Relaxed structures from a DFT study of N on O's site next to Si on Hf's site in HfO2 (P21/c); on the O site with 4 Hf at a mean 2.20 Å

They can include metastable forms, forms that only their symmetry keeps from distorting, and reference structures, such as a clean host or a free molecule. Many lattices were held, and may come from another functional. Learned potentials proposed many of the starting structures, and made any amorphous part.

A supercell with the defect (47 Hf, 1 N, 95 O and 1 Si atoms, net moment 1 μB), relaxed in HSE06:
144
Lattice="-4.2489 10.3633 -5.2169 4.2489 10.3633 5.2169 11.0918 -5.1816 -5.2374" pbc="T T T"
O 5.991 6.622 -7.843
O 6.687 9.066 -7.734
O 6.499 3.715 -7.576
O 8.387 5.947 -7.338
O 8.493 0.896 -7.06
O 3.314 6.038 -7.017
O 8.507 11.256 -7.036
Hf 5.097 4.99 -6.758
Hf 5.1 10.146 -6.762
Hf 7.252 7.526 -6.378
Hf 7.289 2.357 -6.29
Hf 2.207 7.561 -6.311
O 9.027 8.596 -6.096
O 8.981 -1.674 -6.032
O 3.885 3.484 -5.989
O 9.014 3.49 -6.036
O -1.161 8.629 -6.036
O 3.912 8.649 -6.016
O 10.727 -3.783 -5.492
O 10.854 1.26 -5.353
O 10.852 6.43 -5.381
O 5.781 11.629 -5.352
O 10.899 11.713 -5.354
O 5.739 1.245 -5.34
O 0.626 6.441 -5.337
O 5.738 6.433 -5.293
O 0.627 11.62 -5.335
O 1.124 9.111 -5.099
O 6.231 9.088 -5.134
O 6.212 3.92 -5.047
N -3.859 9.605 -4.755
O 8.104 6.79 -4.567
O -2.208 11.942 -4.452
O 8.065 1.709 -4.411
O 2.932 6.899 -4.41
O 2.943 12.077 -4.425
O 8.084 12.11 -4.412
Hf -0.405 7.946 -4.162
Hf 9.743 7.976 -4.19
Hf 9.779 -2.417 -4.133
Hf 4.651 2.808 -4.14
Hf 9.77 2.802 -4.137
Hf 4.656 7.984 -4.139
Hf -0.459 13.173 -4.132
Hf 4.662 13.174 -4.149
Hf 9.799 13.261 -4.058
Hf 6.889 0.204 -3.698
Hf 11.976 0.212 -3.713
Hf 1.771 5.387 -3.692
Hf 6.872 5.391 -3.696
Hf 11.986 5.404 -3.711
Si -2.795 10.577 -3.72
Hf 1.766 10.584 -3.7
Hf 6.888 10.594 -3.721
Hf 11.981 10.602 -3.713
Hf 6.863 15.782 -3.7
O -1.54 9.538 -3.467
O 8.601 -0.876 -3.408
O 3.458 4.28 -3.376
O 8.591 4.285 -3.4
O 8.565 9.446 -3.44
O 3.467 9.487 -3.409
O 3.472 14.667 -3.413
O 8.543 14.684 -3.399
O 10.409 6.515 -2.767
O 10.416 11.642 -2.753
O 5.312 11.69 -2.751
O 5.322 1.329 -2.73
O 10.444 1.35 -2.732
O 0.213 6.51 -2.731
O 5.303 6.509 -2.713
O 0.179 11.696 -2.729
O 5.281 16.884 -2.736
O 5.791 -1.334 -2.508
O 0.655 3.837 -2.506
O 5.775 3.847 -2.467
O 10.927 3.856 -2.498
O 0.652 9.024 -2.474
O 5.78 9.028 -2.508
O 10.894 9.024 -2.528
O 0.668 14.207 -2.505
O 5.772 14.203 -2.508
O 2.516 0.889 -1.839
O 7.629 0.873 -1.811
O 2.499 6.039 -1.8
O 7.639 6.087 -1.847
O 12.711 6.069 -1.847
O 2.495 11.239 -1.815
O 7.628 11.238 -1.844
O 2.507 16.418 -1.818
Hf 9.339 10.139 -1.554
Hf 4.226 -0.207 -1.545
Hf 4.207 4.946 -1.51
Hf -0.91 4.958 -1.519
Hf 9.343 4.968 -1.543
Hf -0.865 10.126 -1.5
Hf 4.222 10.147 -1.537
Hf -0.896 15.338 -1.526
Hf 4.239 15.321 -1.544
Hf 1.285 2.361 -1.117
Hf 6.451 2.367 -1.092
Hf 11.615 2.399 -1.07
Hf 1.338 7.543 -1.074
Hf 6.435 7.553 -1.092
Hf 11.547 7.576 -1.103
Hf 1.329 12.744 -1.096
Hf 6.46 12.737 -1.098
Hf 1.386 17.907 -1.115
O 3.011 3.444 -0.757
O 8.152 3.48 -0.798
O 13.383 3.497 -0.767
O 3.044 8.645 -0.797
O 8.141 8.656 -0.809
O 3.035 13.838 -0.815
O 4.875 6.426 -0.115
O 9.974 6.446 -0.14
O 4.877 11.624 -0.144
O 0.25 3.932 0.114
O 5.333 3.909 0.127
O 10.477 3.934 0.1
O 0.238 9.107 0.119
O 5.345 9.101 0.124
O 10.457 9.109 0.093
O 0.21 14.321 0.102
O 5.347 14.294 0.101
O 2.074 6.902 0.806
O 7.182 6.892 0.786
O 12.269 6.914 0.78
O 2.055 12.1 0.789
O 7.192 12.059 0.773
O 2.073 17.32 0.808
Hf 3.78 7.997 1.097
Hf 8.897 7.99 1.062
Hf 3.78 13.182 1.06
Hf 6.007 5.393 1.508
Hf 6.019 10.581 1.508
O 2.607 4.293 1.812
O 2.616 9.509 1.808
O 7.72 9.479 1.805
O 2.611 14.689 1.792
O 4.46 11.697 2.443
O 4.454 6.506 2.482
O 4.908 9.028 2.777
Hf 3.352 10.22 3.695
